Relaxed structures from a DFT study of SiI4 adsorbed on Si(111), with one H on each top Si atom

They can include metastable forms and reference structures, such as a clean host or a free molecule. Learned potentials proposed many of the starting structures, and made any amorphous part.

A slab (H18I4Si55), relaxed in r2SCAN+rVV10 with the first 27 atoms held:
77
Lattice="11.531 0 0 -5.7655 9.9862 0 0 0 31" pbc="T T F"
H 1.922 1.11 5
H 5.766 1.11 5
H 9.609 1.11 5
H 0 4.438 5
H 3.844 4.438 5
H 7.687 4.438 5
H -1.922 7.767 5
H 1.922 7.767 5
H 5.766 7.767 5
Si 1.922 1.11 6.496
Si 5.766 1.11 6.496
Si 9.609 1.11 6.496
Si 0 4.438 6.496
Si 3.844 4.438 6.496
Si 7.687 4.438 6.496
Si -1.922 7.767 6.496
Si 1.922 7.767 6.496
Si 5.766 7.767 6.496
Si 0 0 7.28
Si 3.844 0 7.28
Si 7.687 0 7.28
Si -1.922 3.329 7.28
Si 1.922 3.329 7.28
Si 5.766 3.329 7.28
Si -3.844 6.657 7.28
Si 0 6.657 7.28
Si 3.844 6.657 7.28
Si 0.001 -0.001 9.63
Si 7.688 0 9.631
Si -1.922 3.328 9.631
Si 1.925 3.326 9.625
Si 5.768 3.327 9.63
Si -3.842 6.657 9.63
Si 0 6.657 9.629
Si 3.847 6.657 9.626
Si -1.921 9.985 9.63
Si 0.003 2.22 10.414
Si 3.846 2.218 10.416
Si 7.689 2.218 10.424
Si -1.92 5.547 10.418
Si 1.925 5.546 10.402
Si 5.768 5.547 10.416
Si -3.842 8.876 10.42
Si 0.002 8.876 10.419
Si 3.845 8.873 10.414
Si 1.927 5.544 12.747
Si 0.005 2.218 12.764
Si 3.846 2.217 12.767
Si 7.69 2.217 12.78
Si -1.921 5.547 12.771
Si 5.768 5.547 12.768
Si -3.842 8.875 12.773
Si 0.001 8.875 12.771
Si 3.847 8.873 12.764
Si 1.925 1.109 13.533
Si 5.765 1.108 13.534
Si 9.618 1.104 13.523
Si 0.01 4.44 13.518
Si 3.844 4.438 13.524
Si 7.689 4.439 13.534
Si -1.919 7.765 13.536
Si 1.925 7.757 13.518
Si 5.767 7.764 13.533
H 1.923 1.115 15.029
H 5.746 1.102 15.028
H 9.645 1.09 15.014
H 3.823 4.45 15.019
H 0.043 4.458 15.014
H 7.685 4.458 15.028
H 1.926 7.719 15.014
H -1.917 7.764 15.032
H 5.761 7.763 15.03
I -1.715 3.303 17.428
I 2.061 9.828 17.427
I 5.85 3.282 17.736
Si 7.899 2.103 18.345
I 8.105 1.985 20.77

A slab (H18I4Si55), relaxed in r2SCAN+rVV10 with the first 27 atoms held:
77
Lattice="11.531 0 0 -5.7655 9.9862 0 0 0 31" pbc="T T F"
H 1.922 1.11 5
H 5.766 1.11 5
H 9.609 1.11 5
H 0 4.438 5
H 3.844 4.438 5
H 7.687 4.438 5
H -1.922 7.767 5
H 1.922 7.767 5
H 5.766 7.767 5
Si 1.922 1.11 6.496
Si 5.766 1.11 6.496
Si 9.609 1.11 6.496
Si 0 4.438 6.496
Si 3.844 4.438 6.496
Si 7.687 4.438 6.496
Si -1.922 7.767 6.496
Si 1.922 7.767 6.496
Si 5.766 7.767 6.496
Si 0 0 7.28
Si 3.844 0 7.28
Si 7.687 0 7.28
Si -1.922 3.329 7.28
Si 1.922 3.329 7.28
Si 5.766 3.329 7.28
Si -3.844 6.657 7.28
Si 0 6.657 7.28
Si 3.844 6.657 7.28
Si 0.002 0 9.629
Si 3.844 0 9.633
Si 7.686 0 9.629
Si -1.921 3.329 9.626
Si 1.923 3.327 9.629
Si 5.765 3.327 9.629
Si -3.843 6.658 9.629
Si 0 6.659 9.629
Si 3.844 6.657 9.629
Si 0 2.22 10.412
Si 3.845 2.219 10.422
Si 7.69 2.219 10.412
Si -1.921 5.546 10.413
Si 1.922 5.547 10.412
Si 5.767 5.547 10.412
Si -3.843 8.876 10.422
Si 0.001 8.876 10.422
Si 3.845 8.877 10.412
Si -0.001 2.22 12.762
Si 3.845 2.218 12.777
Si 7.691 2.22 12.762
Si -1.921 5.545 12.762
Si 1.921 5.546 12.762
Si 5.769 5.546 12.762
Si -3.842 8.876 12.777
Si 0.001 8.876 12.777
Si 3.845 8.878 12.762
Si 1.918 1.112 13.529
Si 5.773 1.112 13.529
Si 9.611 1.109 13.528
Si 0.001 4.437 13.528
Si 3.846 4.443 13.525
Si 7.69 4.437 13.528
Si -1.92 7.76 13.53
Si 1.928 7.764 13.525
Si 5.763 7.764 13.525
H 1.897 1.124 15.022
H 5.794 1.124 15.022
H 9.611 1.107 15.024
H 0.003 4.438 15.025
H 7.688 4.438 15.025
H 3.846 4.468 15.022
H -1.92 7.735 15.022
H 1.95 7.751 15.022
H 5.741 7.751 15.022
I 3.851 2.301 17.502
I -3.905 8.839 17.507
I 0.077 8.839 17.502
Si 3.852 0.003 18.322
I 3.856 0.004 20.759
